Relaxed surfaces of CaCN2 (R-3m)

Miller indices refer to the conventional cell with roughly a = 3.7 Å, c = 14.7 Å. A slab's termination, or an adsorbate's site, needn't be the most stable one. Unless it was free, the lattice is the bulk crystal's, which may come from another functional.

A (01-12) slab (5 C, 5 Ca and 10 N atoms), relaxed in r2SCAN:
20
Lattice="3.6827 0 0 0 5.3706 0 0 0 27.7069" pbc="T T F"
N 0 0.323 7.702
C 0 1.49 8.052
Ca 1.841 4.239 8.108
N 0 2.672 8.419
N 1.841 4.387 10.508
Ca 0 2.835 10.917
C 1.841 0.156 10.961
N 1.841 1.296 11.41
N 0 3.138 13.372
Ca 1.841 1.583 13.853
C 0 4.268 13.853
N 0 0.027 14.335
N 1.841 1.869 16.297
C 1.841 3.009 16.746
Ca 0 0.33 16.79
N 1.841 4.149 17.199
N 0 0.493 19.288
Ca 1.841 4.296 19.599
C 0 1.675 19.655
N 0 2.842 20.005
